Relaxed structures from a DFT study of a Si vacancy near the interface of pseudomorphic Si0.75Ge0.25 on Si(001)

They can include metastable forms and reference structures, such as a clean host or a free molecule. Learned potentials proposed many of the starting structures, and made any amorphous part.

A periodic cell (Ge30Si209, charge -1, net moment 1 μB), relaxed in r2SCAN:
239
Lattice="12.174 0 0 0 12.174 0 0 0 32.9198" pbc="T T T"
Si 7.909 0.596 0.691
Si 11.556 1.852 0.698
Si 3.034 3.032 0.716
Si 6.675 4.289 0.694
Ge 10.335 5.474 0.72
Si 1.824 6.683 0.712
Si 5.465 7.927 0.706
Ge 9.115 9.133 0.714
Ge 0.622 10.31 0.695
Si 4.266 11.565 0.718
Ge 0.004 0.024 2.096
Si 3.655 1.214 2.086
Ge 7.305 2.443 2.083
Si 10.963 3.633 2.111
Si 2.406 4.851 2.069
Si 6.102 6.114 2.06
Si 9.742 7.31 2.124
Si 1.225 8.48 2.109
Si 4.856 9.738 2.09
Si 8.466 10.973 2.092
Ge 4.251 5.498 3.447
Si 1.858 0.609 3.473
Si 5.47 1.795 3.465
Si 9.153 3.032 3.481
Si 0.6 4.275 3.464
Si 7.903 6.716 3.45
Si 11.572 7.899 3.476
Si 3.038 9.133 3.464
Si 6.669 10.347 3.473
Ge 10.294 11.566 3.504
Si 6.084 -0.001 4.847
Si 3.607 7.321 4.847
Si 7.291 8.517 4.82
Si 10.971 9.711 4.838
Si 2.462 10.965 4.824
Si 9.708 1.246 4.897
Ge 1.206 2.434 4.874
Ge 4.874 3.623 4.879
Ge 8.529 4.882 4.861
Si -0.001 6.085 4.854
Si 7.878 0.645 6.24
Si 1.815 6.682 6.225
Ge 5.466 7.879 6.23
Ge 9.14 9.088 6.229
Ge 0.618 10.375 6.23
Si 4.252 11.615 6.2
Si 11.521 1.823 6.269
Si 3.037 3.05 6.28
Si 6.71 4.248 6.278
Si 10.385 5.464 6.252
Si 0.057 0.057 7.649
Si 3.614 1.209 7.618
Si 10.991 3.663 7.638
Si 2.371 4.858 7.618
Si 6.05 6.032 7.649
Si 9.721 7.239 7.63
Si 1.204 8.5 7.586
Ge 4.874 9.796 7.614
Ge 8.562 10.999 7.642
Si 7.3 2.439 7.655
Si 1.769 0.89 9.039
Si 5.43 1.856 8.981
Si 9.164 3.027 9.001
Si 0.683 4.025 9.034
Si 4.194 5.42 8.989
Si 7.888 6.633 8.979
Ge 11.57 7.862 9.017
Ge 2.979 9.199 9.015
Si 6.719 10.369 9.008
Si 10.439 11.599 9.03
Si 0.028 5.933 10.325
Si 2.36 11.128 10.315
Ge 6.184 0.066 10.38
Si 9.99 1.297 10.391
Si 4.599 3.56 10.396
Si 8.411 4.804 10.356
Ge 3.614 7.273 10.396
Ge 7.309 8.501 10.373
Si 10.985 9.754 10.402
Ge 12.046 1.952 11.743
Si 6.538 4.201 11.721
Ge 10.293 5.468 11.715
Ge 4.235 11.606 11.74
Si 8.092 0.679 11.762
Si 2.621 2.9 11.755
Si 1.759 6.635 11.772
Si 5.471 7.864 11.774
Si 9.15 9.161 11.761
Si 0.642 10.376 11.751
Si 3.558 1.236 13.143
Si 7.311 2.452 13.099
Si 2.378 4.818 13.133
Si 6.056 6.04 13.13
Si 9.693 7.32 13.109
Si 1.231 8.521 13.087
Si 8.55 10.984 13.129
Ge 10.972 3.64 13.172
Ge 4.868 9.718 13.152
Si 0.045 12.164 13.156
Ge 5.459 1.825 14.494
Si 9.083 3.072 14.514
Si 4.226 5.445 14.494
Si 7.888 6.688 14.489
Ge 11.545 7.951 14.485
Si 3.011 9.092 14.527
Si 6.729 10.363 14.513
Si 10.366 11.574 14.495
Si 1.835 0.529 14.559
Si 0.606 4.29 14.56
Ge 9.704 1.223 15.893
Ge 1.218 2.414 15.906
Si 4.862 3.67 15.901
Si 8.506 4.889 15.885
Ge 0 6.104 15.946
Si 3.641 7.276 15.877
Si 7.304 8.519 15.866
Si 10.942 9.777 15.9
Si 2.433 10.904 15.92
Si 6.069 12.145 15.896
Si 5.473 7.909 17.233
Si 9.119 9.128 17.249
Si 7.864 0.591 17.282
Si 11.544 1.827 17.301
Si 3.066 3.045 17.286
Si 6.689 4.272 17.257
Si 10.306 5.474 17.289
Si 1.858 6.708 17.305
Si 0.594 10.342 17.275
Si 4.254 11.539 17.268
Si 3.654 1.204 18.629
Si 7.286 2.438 18.625
Si 10.935 3.654 18.647
Si 2.437 4.865 18.647
Si 6.078 6.095 18.621
Si 9.722 7.311 18.633
Si 1.214 8.527 18.648
Si 4.867 9.72 18.627
Si 8.503 10.942 18.63
Si 12.161 12.168 18.641
Si 1.821 0.608 19.992
Si 5.471 1.822 19.997
Si 9.111 3.037 19.998
Si 0.599 4.262 19.997
Si 4.262 5.481 20
Si 7.898 6.701 19.995
Si 11.555 7.907 19.995
Si 3.041 9.134 20.001
Si 6.685 10.334 19.997
Si 10.332 11.555 19.993
Si 9.725 1.209 21.356
Si 1.208 2.433 21.355
Si 4.864 3.651 21.359
Si 8.507 4.869 21.354
Si 12.164 6.085 21.36
Si 3.645 7.304 21.361
Si 7.293 8.517 21.367
Si 10.946 9.733 21.358
Si 2.432 10.96 21.36
Si 6.081 12.168 21.355
Si 7.904 0.601 22.721
Si 11.555 1.822 22.715
Si 3.034 3.045 22.717
Si 6.688 4.258 22.722
Si 10.336 5.474 22.717
Si 1.817 6.696 22.72
Si 5.467 7.911 22.726
Si 9.122 9.125 22.724
Si 0.6 10.347 22.716
Si 4.256 11.567 22.721
Si 3.644 1.22 24.081
Si 7.297 2.429 24.081
Si 10.947 3.648 24.079
Si 2.425 4.869 24.081
Si 6.078 6.083 24.085
Si 9.731 7.299 24.083
Si 1.208 8.522 24.081
Si 4.861 9.74 24.083
Si 8.514 10.952 24.086
Si 12.165 12.172 24.08
Si 1.817 0.61 25.441
Si 5.47 1.825 25.443
Si 9.123 3.038 25.443
Si 0.599 4.26 25.442
Si 4.251 5.475 25.443
Si 7.906 6.691 25.445
Si 11.557 7.911 25.444
Si 3.034 9.132 25.443
Si 6.687 10.345 25.446
Si 10.341 11.564 25.446
Si 9.732 1.216 26.81
Si 1.21 2.436 26.806
Si 4.861 3.65 26.805
Si 8.512 4.863 26.806
Si 12.165 6.085 26.807
Si 3.643 7.304 26.801
Si 7.299 8.518 26.805
Si 10.95 9.738 26.806
Si 2.427 10.959 26.804
Si 6.077 12.172 26.806
Si 7.902 0.607 28.167
Si 11.56 1.828 28.171
Si 3.037 3.044 28.167
Si 6.685 4.256 28.168
Si 10.338 5.471 28.167
Si 1.82 6.696 28.166
Si 5.471 7.908 28.161
Si 9.123 9.13 28.168
Si 0.603 10.348 28.166
Si 4.251 11.566 28.169
Si -0.001 0 29.528
Si 3.645 1.22 29.534
Si 7.292 2.43 29.532
Si 10.949 3.651 29.538
Si 2.429 4.872 29.528
Si 6.072 6.082 29.526
Si 9.728 7.299 29.524
Si 1.214 8.523 29.528
Si 4.865 9.734 29.521
Si 8.514 10.958 29.53
Si 1.822 0.609 30.896
Si 5.468 1.827 30.902
Si 9.117 3.037 30.894
Si 0.608 4.263 30.894
Si 4.249 5.479 30.898
Si 7.896 6.694 30.883
Si 11.558 7.906 30.879
Si 3.046 9.125 30.889
Si 6.684 10.349 30.887
Si 10.345 11.571 30.886
Si 8.489 4.866 32.24
Si 0.012 6.095 32.25
Si 7.27 8.514 32.241
Si 10.948 9.733 32.222
Si 2.467 10.96 32.244
Si 9.737 1.215 32.262
Si 1.214 2.436 32.26
Si 4.851 3.655 32.267
Si 3.643 7.304 32.267
Si 6.081 12.17 32.259

A periodic cell (Ge30Si209, charge -1, net moment 1 μB), relaxed in r2SCAN:
239
Lattice="12.174 0 0 0 12.174 0 0 0 32.9198" pbc="T T T"
Si 7.917 0.599 0.695
Si 11.566 1.852 0.702
Si 3.038 3.031 0.722
Si 6.68 4.287 0.699
Ge 10.343 5.474 0.721
Si 1.828 6.683 0.718
Si 5.471 7.925 0.713
Ge 9.123 9.134 0.717
Ge 0.63 10.307 0.698
Si 4.272 11.564 0.724
Ge 0.014 0.022 2.097
Si 3.66 1.213 2.092
Ge 7.31 2.442 2.091
Si 10.971 3.633 2.114
Si 2.408 4.851 2.073
Si 6.107 6.11 2.066
Si 9.75 7.31 2.125
Si 1.228 8.479 2.118
Si 4.862 9.737 2.097
Si 8.477 10.976 2.093
Si 7.914 6.713 3.448
Si 1.863 0.607 3.479
Si 5.472 1.792 3.474
Si 9.164 3.029 3.483
Si 0.603 4.277 3.473
Ge 4.252 5.496 3.451
Si 11.575 7.895 3.486
Si 3.041 9.134 3.473
Si 6.68 10.348 3.47
Ge 10.309 11.561 3.506
Si 7.304 8.517 4.811
Si 10.97 9.705 4.849
Si 2.464 10.967 4.836
Si 6.092 12.167 4.85
Si 9.717 1.239 4.895
Ge 1.21 2.434 4.879
Ge 4.873 3.623 4.886
Ge 8.543 4.881 4.859
Si 0.005 6.084 4.87
Si 3.617 7.322 4.853
Si 7.891 0.637 6.233
Si 1.826 6.692 6.236
Ge 5.485 7.883 6.22
Ge 9.138 9.079 6.24
Ge 0.618 10.364 6.24
Si 4.262 11.601 6.208
Si 11.526 1.823 6.272
Si 3.033 3.046 6.292
Si 6.72 4.253 6.264
Si 10.389 5.461 6.27
Si -0.001 0.034 7.646
Si 3.662 1.21 7.616
Si 7.306 2.441 7.622
Si 2.429 4.884 7.622
Si 6.082 6.044 7.63
Si 1.218 8.504 7.612
Ge 4.876 9.776 7.624
Ge 8.531 10.983 7.649
Si 10.971 3.643 7.654
Si 9.734 7.238 7.653
Si 1.823 0.663 8.986
Si 5.461 1.91 8.974
Si 9.128 3.03 9.004
Si 0.651 4.196 9.013
Si 4.275 5.402 8.988
Si 7.896 6.644 8.993
Ge 11.582 7.881 9.041
Si 6.687 10.38 9.036
Si 10.388 11.576 9.042
Ge 3.01 9.142 9.052
Ge 6.093 0.093 10.384
Si 9.785 1.232 10.386
Si 1.548 2.512 10.413
Si 4.617 3.567 10.414
Si 8.432 4.822 10.373
Si 0.055 5.998 10.397
Ge 3.654 7.215 10.417
Ge 7.298 8.512 10.387
Si 10.97 9.747 10.423
Si 2.379 11.032 10.384
Ge 11.74 1.803 11.685
Si 6.546 4.248 11.698
Ge 10.312 5.464 11.732
Si 7.96 0.668 11.782
Si 1.898 6.381 11.825
Si 5.454 7.946 11.801
Si 9.137 9.159 11.78
Si 0.649 10.269 11.78
Ge 4.123 11.894 11.791
Si 3.424 1.757 13.143
Si 7.283 2.497 13.112
Si 6.056 6.083 13.141
Si 9.7 7.315 13.125
Si 1.293 8.368 13.096
Ge 4.819 9.873 13.146
Si 8.525 10.991 13.138
Si 0.042 12.115 13.147
Ge 10.99 3.61 13.165
Si 2.594 4.407 13.19
Si 1.832 0.638 14.506
Ge 5.423 1.886 14.509
Si 9.089 3.074 14.507
Si 0.673 4.21 14.535
Si 4.26 5.434 14.534
Si 7.89 6.698 14.501
Ge 11.569 7.922 14.485
Si 3.017 9.11 14.524
Si 6.709 10.389 14.524
Si 10.363 11.563 14.492
Si 6.053 0.008 15.892
Ge 9.705 1.223 15.89
Si 8.518 4.89 15.889
Ge 0.035 6.059 15.91
Si 3.656 7.291 15.878
Si 7.298 8.533 15.866
Si 10.953 9.767 15.887
Si 2.43 10.964 15.863
Ge 1.182 2.399 15.976
Si 4.909 3.699 15.971
Si 5.482 7.913 17.242
Si 9.125 9.134 17.24
Si 0.605 10.373 17.246
Si 7.86 0.605 17.277
Si 11.513 1.82 17.343
Si 3.072 3.055 17.3
Si 6.73 4.285 17.304
Si 10.332 5.465 17.274
Si 1.866 6.709 17.291
Si 4.243 11.556 17.253
Si 3.656 1.211 18.636
Si 7.307 2.438 18.649
Si 6.097 6.11 18.641
Si 9.738 7.313 18.617
Si 1.221 8.544 18.619
Si 4.864 9.734 18.616
Si 8.505 10.949 18.622
Si 10.931 3.662 18.667
Si 2.444 4.876 18.654
Si 12.158 12.162 18.654
Si 1.822 0.612 19.996
Si 5.477 1.825 20.003
Si 9.118 3.042 20.026
Si 0.605 4.271 20.002
Si 4.271 5.488 20.005
Si 7.92 6.713 20.001
Si 11.566 7.922 19.98
Si 3.042 9.139 19.991
Si 6.687 10.342 19.99
Si 10.329 11.553 20.001
Si 9.737 1.21 21.369
Si 1.214 2.439 21.359
Si 4.87 3.655 21.363
Si 8.512 4.879 21.367
Si 12.17 6.099 21.356
Si 3.65 7.313 21.36
Si 7.302 8.529 21.366
Si 10.948 9.733 21.361
Si 2.435 10.962 21.359
Si 6.089 12.171 21.358
Si 7.911 0.604 22.727
Si 11.565 1.825 22.723
Si 3.04 3.049 22.72
Si 6.691 4.265 22.729
Si 10.346 5.484 22.721
Si 1.823 6.703 22.72
Si 5.475 7.917 22.724
Si 9.127 9.131 22.73
Si 0.605 10.35 22.718
Si 4.261 11.568 22.721
Si 0 0.001 24.085
Si 3.651 1.222 24.082
Si 7.303 2.434 24.085
Si 10.955 3.655 24.082
Si 2.43 4.875 24.082
Si 6.081 6.091 24.088
Si 9.736 7.304 24.089
Si 1.214 8.527 24.084
Si 4.868 9.743 24.086
Si 8.522 10.957 24.093
Si 1.826 0.612 25.446
Si 5.476 1.827 25.445
Si 9.13 3.043 25.446
Si 0.606 4.264 25.445
Si 4.255 5.48 25.446
Si 7.91 6.694 25.449
Si 11.563 7.915 25.448
Si 3.041 9.135 25.445
Si 6.694 10.348 25.45
Si 10.349 11.568 25.451
Si 6.084 0.001 26.809
Si 9.74 1.221 26.814
Si 1.217 2.439 26.808
Si 4.867 3.653 26.806
Si 8.517 4.866 26.81
Si 12.171 6.089 26.81
Si 3.648 7.307 26.806
Si 7.304 8.521 26.81
Si 10.957 9.741 26.812
Si 2.435 10.961 26.808
Si 7.909 0.61 28.171
Si 11.567 1.831 28.174
Si 3.044 3.046 28.171
Si 6.69 4.257 28.172
Si 10.344 5.475 28.17
Si 1.825 6.699 28.17
Si 5.477 7.91 28.166
Si 9.129 9.133 28.173
Si 0.611 10.35 28.17
Si 4.258 11.568 28.173
Si 0.006 0.003 29.532
Si 3.652 1.222 29.537
Si 7.298 2.432 29.537
Si 10.956 3.654 29.541
Si 2.436 4.873 29.531
Si 6.077 6.084 29.531
Si 9.733 7.301 29.529
Si 1.221 8.525 29.532
Si 4.872 9.736 29.526
Si 8.521 10.96 29.535
Si 1.829 0.609 30.9
Si 5.474 1.827 30.908
Si 9.124 3.04 30.897
Si 0.616 4.264 30.897
Si 4.255 5.479 30.904
Si 7.902 6.696 30.888
Si 11.564 7.907 30.882
Si 3.054 9.125 30.894
Si 6.691 10.35 30.892
Si 10.353 11.574 30.89
Si 8.494 4.866 32.245
Si 7.276 8.515 32.247
Si 10.955 9.735 32.225
Si 2.475 10.959 32.248
Si 9.744 1.219 32.265
Si 1.221 2.437 32.263
Si 4.856 3.654 32.272
Si 0.018 6.097 32.252
Si 3.649 7.304 32.273
Si 6.088 12.171 32.265

A periodic cell (Ge30Si209), relaxed in r2SCAN:
239
Lattice="12.174 0 0 0 12.174 0 0 0 32.9198" pbc="T T T"
Si 7.909 0.592 0.68
Si 11.555 1.852 0.692
Si 3.032 3.031 0.71
Si 6.671 4.291 0.683
Ge 10.333 5.477 0.715
Si 1.822 6.684 0.708
Si 5.467 7.928 0.702
Ge 9.109 9.129 0.709
Ge 0.621 10.307 0.69
Si 4.265 11.56 0.715
Ge 0 0.021 2.087
Si 3.653 1.212 2.078
Ge 7.303 2.442 2.061
Si 10.96 3.635 2.103
Si 2.406 4.852 2.06
Si 6.109 6.117 2.052
Si 9.74 7.312 2.124
Si 1.223 8.48 2.108
Si 4.854 9.734 2.092
Si 8.454 10.968 2.084
Si 5.476 1.79 3.446
Ge 4.254 5.506 3.429
Si 1.854 0.605 3.461
Si 9.142 3.033 3.461
Si 0.598 4.277 3.454
Si 7.905 6.715 3.453
Si 11.572 7.9 3.476
Si 3.035 9.128 3.467
Si 6.662 10.346 3.478
Ge 10.286 11.557 3.486
Si 6.071 0.005 4.849
Ge 4.9 3.632 4.842
Si 3.61 7.314 4.849
Si 7.289 8.515 4.824
Si 10.96 9.713 4.836
Si 2.456 10.967 4.82
Si 9.678 1.236 4.86
Ge 1.203 2.433 4.857
Ge 8.534 4.874 4.86
Si 0.001 6.083 4.851
Si 7.87 0.64 6.236
Si 11.491 1.809 6.212
Si 3.062 3.065 6.223
Si 1.813 6.684 6.227
Ge 5.462 7.885 6.235
Ge 9.14 9.078 6.233
Ge 0.616 10.365 6.223
Si 4.234 11.623 6.205
Si 6.71 4.25 6.274
Si 10.394 5.455 6.251
Si -0.001 0.058 7.612
Si 3.618 1.261 7.601
Si 7.295 2.438 7.647
Si 10.973 3.614 7.613
Si 2.413 4.845 7.593
Si 6.055 6.037 7.647
Si 9.725 7.221 7.633
Si 1.203 8.5 7.595
Ge 4.867 9.81 7.615
Ge 8.55 10.99 7.637
Si 1.69 1.016 8.945
Si 0.734 3.881 8.945
Si 5.429 1.879 8.987
Si 9.158 3.001 9.004
Si 4.2 5.454 8.995
Si 7.892 6.627 8.983
Ge 11.595 7.78 9.018
Ge 2.952 9.28 9.014
Si 6.711 10.373 9.011
Si 10.426 11.56 9.03
Si 0.075 5.814 10.344
Si 2.313 11.245 10.335
Ge 6.17 0.074 10.379
Si 9.965 1.259 10.398
Si 4.628 3.597 10.409
Si 8.425 4.794 10.355
Ge 3.603 7.326 10.394
Ge 7.309 8.501 10.372
Si 10.996 9.702 10.399
Si 6.563 4.212 11.736
Ge 10.308 5.443 11.718
Ge 4.224 11.635 11.744
Si 8.072 0.668 11.772
Ge 11.991 1.916 11.765
Si 2.7 2.946 11.81
Si 1.775 6.628 11.774
Si 5.471 7.877 11.775
Si 9.153 9.15 11.761
Si 0.628 10.384 11.752
Si 7.314 2.45 13.11
Si 6.062 6.051 13.135
Si 9.706 7.311 13.106
Si 1.231 8.521 13.081
Ge 4.859 9.73 13.148
Si 8.548 10.975 13.132
Si 3.576 1.248 13.174
Ge 10.974 3.63 13.191
Si 2.404 4.845 13.17
Si 0.033 12.152 13.18
Ge 5.473 1.831 14.521
Si 9.084 3.063 14.531
Si 4.25 5.457 14.521
Si 7.898 6.689 14.49
Ge 11.548 7.954 14.485
Si 3.01 9.092 14.526
Si 6.724 10.365 14.514
Si 10.352 11.571 14.513
Si 1.834 0.535 14.566
Si 0.616 4.288 14.569
Ge 9.703 1.22 15.911
Ge 1.221 2.415 15.919
Si 4.871 3.675 15.92
Si 8.508 4.891 15.891
Ge 0.003 6.106 15.948
Si 3.648 7.286 15.89
Si 7.306 8.52 15.866
Si 10.941 9.774 15.908
Si 2.432 10.904 15.921
Si 6.076 12.142 15.909
Si 5.48 7.913 17.241
Si 7.865 0.589 17.299
Si 11.546 1.828 17.311
Si 3.07 3.047 17.296
Si 6.697 4.274 17.272
Si 10.308 5.476 17.293
Si 1.86 6.709 17.308
Si 9.118 9.129 17.254
Si 0.595 10.343 17.279
Si 4.254 11.538 17.271
Si 3.657 1.203 18.635
Si 7.289 2.438 18.637
Si 6.081 6.098 18.629
Si 9.722 7.312 18.638
Si 4.87 9.723 18.633
Si 8.506 10.94 18.64
Si 12.164 12.168 18.647
Si 10.937 3.656 18.652
Si 2.438 4.867 18.653
Si 1.215 8.528 18.651
Si 1.823 0.607 19.997
Si 5.471 1.823 20.004
Si 9.114 3.038 20.006
Si 0.6 4.263 20.001
Si 4.263 5.482 20.005
Si 7.9 6.703 20.002
Si 11.556 7.909 19.998
Si 3.043 9.134 20.004
Si 6.686 10.335 20.005
Si 10.335 11.555 20
Si 9.728 1.21 21.361
Si 1.21 2.433 21.358
Si 4.863 3.651 21.363
Si 8.508 4.87 21.36
Si 12.164 6.086 21.363
Si 3.645 7.305 21.365
Si 7.294 8.518 21.373
Si 10.948 9.733 21.363
Si 2.433 10.959 21.363
Si 6.083 12.169 21.361
Si 7.906 0.602 22.725
Si 11.557 1.822 22.718
Si 3.034 3.045 22.72
Si 6.688 4.258 22.725
Si 10.337 5.475 22.721
Si 1.817 6.696 22.723
Si 5.468 7.911 22.73
Si 9.123 9.127 22.727
Si 0.602 10.347 22.72
Si 4.256 11.567 22.724
Si 3.644 1.22 24.082
Si 7.297 2.43 24.084
Si 10.947 3.648 24.081
Si 2.425 4.869 24.083
Si 6.078 6.083 24.087
Si 9.731 7.299 24.085
Si 1.209 8.522 24.084
Si 4.862 9.74 24.086
Si 8.515 10.953 24.088
Si 12.166 12.173 24.082
Si 1.818 0.61 25.442
Si 5.47 1.825 25.444
Si 9.123 3.039 25.444
Si 0.599 4.26 25.443
Si 4.251 5.475 25.444
Si 7.906 6.691 25.446
Si 11.557 7.911 25.445
Si 3.035 9.132 25.444
Si 6.688 10.345 25.447
Si 10.342 11.565 25.447
Si 9.733 1.216 26.81
Si 1.209 2.436 26.806
Si 4.86 3.649 26.804
Si 8.512 4.863 26.806
Si 12.164 6.085 26.806
Si 3.642 7.304 26.801
Si 7.298 8.518 26.805
Si 10.95 9.738 26.806
Si 2.427 10.959 26.803
Si 6.077 12.172 26.806
Si 7.902 0.607 28.166
Si 11.56 1.827 28.171
Si 3.036 3.044 28.167
Si 6.684 4.255 28.167
Si 10.338 5.472 28.166
Si 1.818 6.697 28.164
Si 5.47 7.908 28.16
Si 9.123 9.13 28.166
Si 0.604 10.348 28.165
Si 4.251 11.566 28.168
Si 0 -0.001 29.526
Si 3.644 1.22 29.532
Si 7.291 2.43 29.531
Si 10.949 3.651 29.536
Si 2.427 4.872 29.526
Si 6.07 6.082 29.523
Si 9.727 7.299 29.522
Si 1.213 8.523 29.527
Si 4.864 9.733 29.518
Si 8.515 10.958 29.527
Si 1.822 0.608 30.894
Si 5.466 1.826 30.9
Si 9.117 3.037 30.891
Si 0.607 4.263 30.892
Si 4.246 5.48 30.894
Si 7.895 6.694 30.877
Si 11.556 7.906 30.876
Si 3.046 9.124 30.887
Si 6.684 10.348 30.881
Si 10.346 11.569 30.882
Si 8.488 4.867 32.234
Si 0.01 6.097 32.246
Si 7.268 8.514 32.233
Si 10.945 9.732 32.221
Si 2.467 10.957 32.241
Si 9.737 1.214 32.255
Si 1.212 2.436 32.256
Si 4.848 3.655 32.259
Si 3.643 7.304 32.265
Si 6.079 12.167 32.254

A periodic cell (Ge30Si209, charge +1, net moment 1 μB), relaxed in r2SCAN:
239
Lattice="12.174 0 0 0 12.174 0 0 0 32.9198" pbc="T T T"
Si 7.905 0.599 0.685
Si 11.552 1.858 0.692
Si 3.03 3.036 0.71
Si 6.67 4.292 0.687
Ge 10.334 5.481 0.715
Si 1.82 6.689 0.708
Si 5.461 7.93 0.704
Ge 9.107 9.137 0.711
Ge 0.617 10.313 0.688
Si 4.261 11.568 0.713
Ge 12.172 0.028 2.086
Si 3.649 1.218 2.079
Ge 7.299 2.446 2.075
Si 10.956 3.638 2.104
Si 2.399 4.856 2.062
Si 6.098 6.116 2.055
Si 9.737 7.317 2.122
Si 1.219 8.487 2.106
Si 4.849 9.743 2.088
Si 8.454 10.978 2.088
Ge 4.244 5.503 3.438
Si 7.9 6.718 3.444
Si 1.85 0.614 3.462
Si 5.464 1.799 3.456
Si 9.146 3.035 3.47
Si 0.594 4.28 3.456
Si 11.572 7.904 3.476
Si 3.031 9.138 3.463
Si 6.656 10.354 3.473
Ge 10.289 11.569 3.492
Si 3.605 7.326 4.843
Si 7.284 8.521 4.808
Si 10.954 9.718 4.833
Si 2.454 10.98 4.823
Si 6.071 0.014 4.851
Si 9.694 1.245 4.882
Ge 1.198 2.439 4.863
Ge 4.872 3.631 4.868
Ge 8.52 4.88 4.854
Si 12.167 6.085 4.853
Si 7.873 0.645 6.234
Si 11.511 1.826 6.246
Si 10.376 5.469 6.244
Si 1.809 6.693 6.218
Ge 5.465 7.884 6.219
Ge 9.13 9.084 6.218
Ge 0.617 10.366 6.22
Si 4.236 11.619 6.21
Si 3.029 3.059 6.263
Si 6.701 4.253 6.271
Si 12.152 0.046 7.637
Si 3.626 1.254 7.634
Si 7.293 2.442 7.638
Si 10.947 3.641 7.626
Si 2.413 4.875 7.611
Si 6.058 6.046 7.639
Si 9.711 7.237 7.625
Si 1.196 8.504 7.593
Ge 4.874 9.802 7.609
Ge 8.536 10.986 7.626
Si 1.779 0.697 8.979
Si 5.451 1.864 8.993
Si 9.137 3.019 9.006
Si 0.629 4.176 8.959
Si 4.221 5.445 8.993
Si 7.888 6.639 8.98
Ge 11.556 7.867 9.004
Ge 2.989 9.186 8.997
Si 6.711 10.362 9.01
Si 10.39 11.568 9.032
Ge 6.171 0.056 10.38
Si 9.914 1.261 10.38
Si 4.679 3.599 10.393
Si 8.424 4.814 10.354
Si 0.019 5.978 10.374
Ge 3.626 7.287 10.41
Ge 7.307 8.501 10.376
Si 10.97 9.739 10.411
Si 2.369 11.072 10.383
Ge 11.953 1.881 11.681
Si 6.584 4.218 11.741
Ge 10.287 5.472 11.729
Si 8.056 0.657 11.777
Si 2.777 2.956 11.763
Si 1.781 6.648 11.786
Si 5.483 7.868 11.786
Si 9.143 9.151 11.77
Si 0.621 10.343 11.772
Ge 4.254 11.597 11.764
Si 3.578 1.236 13.148
Si 7.317 2.448 13.106
Ge 10.995 3.632 13.145
Si 2.399 4.835 13.143
Si 6.069 6.046 13.143
Si 9.693 7.322 13.128
Si 1.233 8.511 13.116
Si 8.547 10.974 13.139
Ge 4.878 9.709 13.173
Si 0.048 12.154 13.151
Ge 5.475 1.828 14.512
Si 9.103 3.053 14.508
Si 0.625 4.268 14.549
Si 4.247 5.449 14.51
Si 7.895 6.687 14.506
Ge 11.546 7.94 14.501
Si 3.018 9.092 14.541
Si 6.736 10.357 14.531
Si 10.364 11.571 14.498
Si 1.838 0.54 14.55
Ge 9.715 1.218 15.9
Ge 1.225 2.409 15.915
Si 4.867 3.669 15.911
Si 8.521 4.879 15.881
Ge 0.004 6.085 15.942
Si 3.647 7.276 15.89
Si 7.31 8.515 15.882
Si 10.949 9.776 15.905
Si 2.436 10.912 15.917
Si 6.076 12.142 15.907
Si 5.48 7.905 17.245
Si 7.872 0.59 17.29
Si 11.552 1.823 17.309
Si 3.072 3.042 17.295
Si 6.703 4.264 17.259
Si 10.314 5.463 17.292
Si 1.861 6.697 17.305
Si 9.127 9.129 17.257
Si 0.601 10.344 17.277
Si 4.256 11.54 17.271
Si 3.659 1.202 18.637
Si 7.293 2.435 18.633
Si 6.087 6.088 18.624
Si 9.73 7.307 18.634
Si 1.217 8.523 18.644
Si 4.868 9.72 18.63
Si 8.509 10.941 18.637
Si 12.167 12.165 18.647
Si 10.941 3.649 18.654
Si 2.442 4.861 18.654
Si 1.825 0.605 19.998
Si 5.475 1.82 20.002
Si 9.116 3.034 20.006
Si 0.604 4.259 20.003
Si 4.269 5.476 20.002
Si 7.906 6.698 19.996
Si 11.561 7.905 19.996
Si 3.043 9.129 20.002
Si 6.687 10.333 20
Si 10.336 11.554 19.999
Si 9.729 1.207 21.362
Si 1.212 2.43 21.36
Si 4.867 3.648 21.363
Si 8.512 4.868 21.358
Si 12.168 6.084 21.363
Si 3.649 7.301 21.362
Si 7.296 8.515 21.367
Si 10.949 9.73 21.36
Si 2.433 10.955 21.362
Si 6.084 12.166 21.359
Si 7.906 0.599 22.724
Si 11.558 1.821 22.719
Si 3.037 3.043 22.72
Si 6.691 4.258 22.724
Si 10.34 5.474 22.72
Si 1.821 6.694 22.722
Si 5.471 7.91 22.727
Si 9.124 9.124 22.725
Si 0.602 10.345 22.719
Si 4.257 11.565 22.723
Si 3.645 1.217 24.082
Si 7.298 2.429 24.083
Si 10.949 3.648 24.081
Si 2.427 4.868 24.083
Si 6.079 6.083 24.086
Si 9.732 7.298 24.084
Si 1.21 8.52 24.082
Si 4.863 9.738 24.084
Si 8.516 10.951 24.087
Si 12.166 12.171 24.082
Si 1.818 0.61 25.442
Si 5.471 1.824 25.443
Si 9.124 3.039 25.444
Si 0.6 4.26 25.443
Si 4.252 5.476 25.444
Si 7.907 6.691 25.445
Si 11.558 7.911 25.444
Si 3.036 9.132 25.443
Si 6.688 10.345 25.446
Si 10.342 11.564 25.446
Si 6.077 -0.001 26.805
Si 9.732 1.217 26.809
Si 1.209 2.436 26.805
Si 4.861 3.65 26.804
Si 8.512 4.863 26.806
Si 12.165 6.086 26.806
Si 3.643 7.304 26.801
Si 7.298 8.518 26.805
Si 10.95 9.738 26.806
Si 2.427 10.959 26.803
Si 7.902 0.609 28.167
Si 11.559 1.829 28.17
Si 3.036 3.046 28.166
Si 6.684 4.257 28.167
Si 10.337 5.473 28.166
Si 1.818 6.698 28.164
Si 5.47 7.91 28.16
Si 9.123 9.132 28.167
Si 0.603 10.35 28.164
Si 4.25 11.568 28.167
Si 12.171 0.002 29.526
Si 3.643 1.222 29.531
Si 7.29 2.433 29.531
Si 10.948 3.654 29.536
Si 2.427 4.874 29.525
Si 6.07 6.084 29.524
Si 9.725 7.301 29.522
Si 1.212 8.525 29.526
Si 4.863 9.736 29.519
Si 8.512 10.96 29.528
Si 1.819 0.612 30.893
Si 5.465 1.829 30.899
Si 9.116 3.042 30.892
Si 0.606 4.267 30.891
Si 4.246 5.482 30.895
Si 7.894 6.697 30.88
Si 11.554 7.91 30.876
Si 3.044 9.127 30.886
Si 6.682 10.351 30.884
Si 10.343 11.574 30.883
Si 8.486 4.87 32.237
Si 0.009 6.101 32.245
Si 7.265 8.517 32.238
Si 10.941 9.737 32.22
Si 2.463 10.962 32.239
Si 9.733 1.219 32.257
Si 1.21 2.44 32.255
Si 4.847 3.657 32.261
Si 3.64 7.308 32.264
Si 6.076 12.172 32.255
